Relaxed structures: In0.375Ga0.625As0.8125Sb0.1875/Al0.75Ga0.25As0.4375Sb0.5625 on InP(001)

Each layer is strained to the substrate's lattice, and an alloy is one quasirandom cell.

A superlattice of the two layers (Al18As31Ga21In9Sb17), relaxed in r2SCAN:
96
Lattice="8.3226 0 0 0 8.3226 0 0 0 35.6713" pbc="T T T"
Ga 8.315 4.181 0.624
Ga 4.177 4.127 0.691
In 0.027 8.299 0.732
Ga 4.139 0.051 0.774
As 2.067 4.079 2.013
As 6.264 4.09 2.057
As 2.177 0.112 2.235
As 6.153 0.117 2.19
Ga 6.224 2.142 3.613
Ga 2.104 2.172 3.599
In 2.056 6.182 3.566
In 6.275 6.228 3.592
As 0.016 2.125 4.94
As 4.149 2.234 5.075
As 0.019 6.227 5.159
Sb 4.151 6.139 5.313
In 0.083 0.079 6.584
In 4.062 0.171 6.71
In 0.002 4.101 6.679
Ga 4.158 4.034 6.8
As 2.149 4.102 8.229
As 6.172 4.09 8.228
As 2.032 0.04 8.344
Sb 6.276 0.026 8.333
Ga 2.033 6.193 9.616
Ga 2.089 2.113 9.704
Ga 6.295 6.088 9.679
Ga 6.223 2.192 9.776
As 0.01 2.21 11.028
As 4.145 2.11 11.146
As 0.015 6.094 11.075
Sb 4.151 6.224 11.203
In 8.305 0.04 12.474
Ga 4.17 0.136 12.623
Ga 0.026 4.092 12.563
Ga 4.137 4.038 12.67
As 2.129 0.143 13.989
As 6.187 0.135 14.034
As 2.049 4.031 14.011
As 6.273 4.03 13.969
In 6.311 6.226 15.411
In 2.02 6.264 15.388
Ga 2.071 2.067 15.525
Ga 6.25 2.101 15.535
As 0.011 2.066 16.94
As 4.147 2.074 16.956
Sb 4.152 6.243 17.086
As 0.017 6.267 17.055
Al 0.078 4.145 18.317
Al 0.006 0.028 18.391
Al 4.16 0.116 18.494
Al 4.057 4.035 18.457
As 2.048 0.027 19.818
As 6.277 0.021 19.822
As 2.027 4.149 19.835
Sb 6.271 4.146 19.886
Al 2.047 2.083 21.197
Ga 2.015 6.255 21.23
Al 6.261 1.946 21.328
Ga 6.325 6.361 21.331
Sb 4.115 2.035 22.838
As 0.041 6.29 22.755
Sb 4.135 6.287 22.813
Sb 0.036 2.051 22.854
Ga 0.005 4.285 24.216
Al 0.106 8.206 24.332
Al 4.165 4.166 24.368
Al 4.025 8.315 24.497
Sb 2.02 4.179 25.887
Sb 6.312 4.181 25.896
As 2.001 8.3 25.897
Sb 6.29 8.301 25.892
Al 1.953 1.963 27.37
Al 1.966 6.355 27.383
Al 6.388 2.071 27.493
Ga 6.354 6.246 27.494
Sb 4.131 2.034 28.913
As 0.045 6.276 28.922
Sb 4.131 6.287 28.88
As 0.053 2.039 28.952
Al 0.114 4.176 30.261
Al 4.02 4.192 30.415
Al 0.018 8.298 30.38
Al 4.167 8.284 30.563
As 2.028 4.201 31.83
Sb 6.266 4.191 31.784
As 6.305 8.261 31.84
As 2.037 8.28 31.853
Al 2.078 2.086 33.134
Al 6.245 1.973 33.203
Ga 1.99 6.237 33.324
Ga 6.35 6.297 33.375
Sb 0.017 2.133 34.71
Sb 4.146 2.056 34.768
As 0.018 6.184 34.834
Sb 4.16 6.276 34.865
